Relaxed structures from a DFT study of O2 adsorbed on Ru(10-15)

They can include metastable forms and reference structures, such as a clean host or a free molecule. Learned potentials proposed many of the starting structures, and made any amorphous part.

A slab (O2Ru80), relaxed in rev-vdW-DF2 with the first 40 atoms held:
82
Lattice="12.5651 0 0 -1.1695 10.7792 0 0 0 22.5" pbc="T T F"
Ru 6.883 0.747 6
Ru 6.591 3.442 6
Ru 6.299 6.136 6
Ru 6.006 8.831 6
Ru 0.308 0.034 6.134
Ru 0.016 2.728 6.134
Ru -0.276 5.423 6.134
Ru -0.569 8.118 6.134
Ru 4.544 1.856 6.804
Ru 4.252 4.551 6.804
Ru 3.96 7.246 6.804
Ru 3.667 9.941 6.804
Ru 10.535 1.143 6.937
Ru 10.242 3.838 6.937
Ru 9.95 6.533 6.937
Ru 9.657 9.227 6.937
Ru 2.498 0.271 7.607
Ru 2.205 2.966 7.607
Ru 1.913 5.661 7.607
Ru 1.621 8.355 7.607
Ru 8.196 2.252 7.741
Ru 7.903 4.947 7.741
Ru 7.611 7.642 7.741
Ru 7.318 10.337 7.741
Ru 0.159 1.381 8.411
Ru -0.134 4.075 8.411
Ru -0.426 6.77 8.411
Ru -0.718 9.465 8.411
Ru 6.149 0.667 8.544
Ru 5.857 3.362 8.544
Ru 5.564 6.057 8.544
Ru 5.272 8.752 8.544
Ru 10.385 2.49 9.214
Ru 10.092 5.185 9.214
Ru 9.8 7.88 9.214
Ru 9.508 10.574 9.214
Ru 3.81 1.777 9.348
Ru 3.518 4.471 9.348
Ru 3.225 7.166 9.348
Ru 2.933 9.861 9.348
Ru 8.348 0.907 10.008
Ru 8.059 3.601 10.01
Ru 7.763 6.294 10.008
Ru 7.468 8.99 10.008
Ru 1.766 0.195 10.112
Ru 1.475 2.881 10.116
Ru 1.182 5.585 10.116
Ru 0.89 8.271 10.112
Ru 6.004 2.015 10.792
Ru 5.708 4.711 10.796
Ru 5.42 7.405 10.795
Ru 5.123 10.099 10.797
Ru 11.97 1.301 10.939
Ru 11.676 3.994 10.933
Ru 11.385 6.686 10.939
Ru 11.085 9.382 10.928
Ru 3.927 0.426 11.648
Ru 3.636 3.123 11.642
Ru 3.344 5.814 11.644
Ru 3.05 8.509 11.646
Ru 9.634 2.405 11.738
Ru 9.342 5.107 11.737
Ru 9.061 7.8 11.716
Ru 8.768 10.494 11.716
Ru 1.574 1.532 12.333
Ru 1.29 4.228 12.32
Ru 0.989 6.922 12.333
Ru 0.722 9.621 12.31
Ru 7.552 0.823 12.468
Ru 7.257 3.515 12.47
Ru 6.967 6.208 12.469
Ru 6.67 8.905 12.47
Ru 11.895 2.684 13.089
Ru 11.609 5.318 13.089
Ru 5.322 1.941 13.227
Ru 5.032 4.636 13.232
Ru 4.739 7.33 13.229
Ru 11.334 8.094 13.16
Ru 4.447 10.027 13.23
Ru 11.05 10.694 13.16
O 10.745 8.615 14.905
O 10.591 10.057 14.906

A slab (O2Ru80), relaxed in rev-vdW-DF2 with the first 40 atoms held:
82
Lattice="12.5651 0 0 -1.1695 10.7792 0 0 0 22.5" pbc="T T F"
Ru 6.883 0.747 6
Ru 6.591 3.442 6
Ru 6.299 6.136 6
Ru 6.006 8.831 6
Ru 0.308 0.034 6.134
Ru 0.016 2.728 6.134
Ru -0.276 5.423 6.134
Ru -0.569 8.118 6.134
Ru 4.544 1.856 6.804
Ru 4.252 4.551 6.804
Ru 3.96 7.246 6.804
Ru 3.667 9.941 6.804
Ru 10.535 1.143 6.937
Ru 10.242 3.838 6.937
Ru 9.95 6.533 6.937
Ru 9.657 9.227 6.937
Ru 2.498 0.271 7.607
Ru 2.205 2.966 7.607
Ru 1.913 5.661 7.607
Ru 1.621 8.355 7.607
Ru 8.196 2.252 7.741
Ru 7.903 4.947 7.741
Ru 7.611 7.642 7.741
Ru 7.318 10.337 7.741
Ru 0.159 1.381 8.411
Ru -0.134 4.075 8.411
Ru -0.426 6.77 8.411
Ru -0.718 9.465 8.411
Ru 6.149 0.667 8.544
Ru 5.857 3.362 8.544
Ru 5.564 6.057 8.544
Ru 5.272 8.752 8.544
Ru 10.385 2.49 9.214
Ru 10.092 5.185 9.214
Ru 9.8 7.88 9.214
Ru 9.508 10.574 9.214
Ru 3.81 1.777 9.348
Ru 3.518 4.471 9.348
Ru 3.225 7.166 9.348
Ru 2.933 9.861 9.348
Ru 8.344 0.902 10.024
Ru 8.053 3.6 10.023
Ru 7.757 6.294 10.012
Ru 7.465 8.987 10.009
Ru 1.773 0.192 10.114
Ru 1.473 2.886 10.117
Ru 1.181 5.582 10.108
Ru 0.891 8.276 10.111
Ru 5.989 2.002 10.8
Ru 5.706 4.713 10.826
Ru 5.426 7.396 10.793
Ru 5.137 10.111 10.806
Ru 11.978 1.295 10.935
Ru 11.682 3.995 10.934
Ru 11.389 6.694 10.93
Ru 11.096 9.382 10.933
Ru 3.618 3.107 11.6
Ru 3.923 0.445 11.667
Ru 9.664 2.411 11.708
Ru 3.331 5.827 11.653
Ru 9.05 7.798 11.733
Ru 3.045 8.507 11.653
Ru 8.751 10.489 11.742
Ru 9.324 5.096 11.751
Ru 1.585 1.532 12.323
Ru 1.279 4.234 12.317
Ru 1 6.925 12.321
Ru 0.704 9.619 12.325
Ru 7.659 0.737 12.51
Ru 7.359 3.592 12.511
Ru 6.977 6.185 12.491
Ru 6.659 8.927 12.481
Ru 11.896 2.654 13.079
Ru 11.588 5.352 13.079
Ru 11.306 8.044 13.076
Ru 11.011 10.735 13.083
Ru 4.751 7.327 13.223
Ru 4.39 9.988 13.233
Ru 5.21 1.902 13.332
Ru 4.937 4.716 13.292
O 7.168 2.114 13.83
O 4.67 3.337 14.499

A slab (O2Ru80), relaxed in rev-vdW-DF2 with the first 40 atoms held:
82
Lattice="12.5651 0 0 -1.1695 10.7792 0 0 0 22.5" pbc="T T F"
Ru 6.883 0.747 6
Ru 6.591 3.442 6
Ru 6.299 6.136 6
Ru 6.006 8.831 6
Ru 0.308 0.034 6.134
Ru 0.016 2.728 6.134
Ru -0.276 5.423 6.134
Ru -0.569 8.118 6.134
Ru 4.544 1.856 6.804
Ru 4.252 4.551 6.804
Ru 3.96 7.246 6.804
Ru 3.667 9.941 6.804
Ru 10.535 1.143 6.937
Ru 10.242 3.838 6.937
Ru 9.95 6.533 6.937
Ru 9.657 9.227 6.937
Ru 2.498 0.271 7.607
Ru 2.205 2.966 7.607
Ru 1.913 5.661 7.607
Ru 1.621 8.355 7.607
Ru 8.196 2.252 7.741
Ru 7.903 4.947 7.741
Ru 7.611 7.642 7.741
Ru 7.318 10.337 7.741
Ru 0.159 1.381 8.411
Ru -0.134 4.075 8.411
Ru -0.426 6.77 8.411
Ru -0.718 9.465 8.411
Ru 6.149 0.667 8.544
Ru 5.857 3.362 8.544
Ru 5.564 6.057 8.544
Ru 5.272 8.752 8.544
Ru 10.385 2.49 9.214
Ru 10.092 5.185 9.214
Ru 9.8 7.88 9.214
Ru 9.508 10.574 9.214
Ru 3.81 1.777 9.348
Ru 3.518 4.471 9.348
Ru 3.225 7.166 9.348
Ru 2.933 9.861 9.348
Ru 8.346 0.905 10.023
Ru 8.049 3.6 10.012
Ru 7.757 6.292 10.01
Ru 7.467 8.987 10.024
Ru 1.765 0.191 10.117
Ru 1.474 2.887 10.108
Ru 1.184 5.581 10.111
Ru 0.896 8.276 10.114
Ru 5.998 2.018 10.825
Ru 5.718 4.702 10.793
Ru 5.429 7.417 10.806
Ru 5.112 10.087 10.8
Ru 11.975 1.301 10.934
Ru 11.681 3.999 10.931
Ru 11.389 6.687 10.933
Ru 11.1 9.38 10.935
Ru 3.911 0.413 11.599
Ru 3.623 3.132 11.654
Ru 9.342 5.104 11.732
Ru 3.337 5.813 11.654
Ru 9.043 7.794 11.742
Ru 3.046 8.53 11.667
Ru 8.787 10.495 11.708
Ru 9.616 2.401 11.751
Ru 1.571 1.539 12.317
Ru 1.293 4.23 12.321
Ru 0.996 6.924 12.326
Ru 0.708 9.617 12.322
Ru 7.651 0.898 12.512
Ru 7.27 3.491 12.491
Ru 6.952 6.233 12.481
Ru 6.782 8.823 12.511
Ru 11.88 2.657 13.079
Ru 11.598 5.35 13.076
Ru 11.304 8.04 13.083
Ru 11.019 10.738 13.079
Ru 5.044 4.633 13.223
Ru 4.682 7.295 13.233
Ru 5.231 2.022 13.292
Ru 4.335 9.989 13.332
O 6.292 10.2 13.831
O 4.967 0.644 14.501
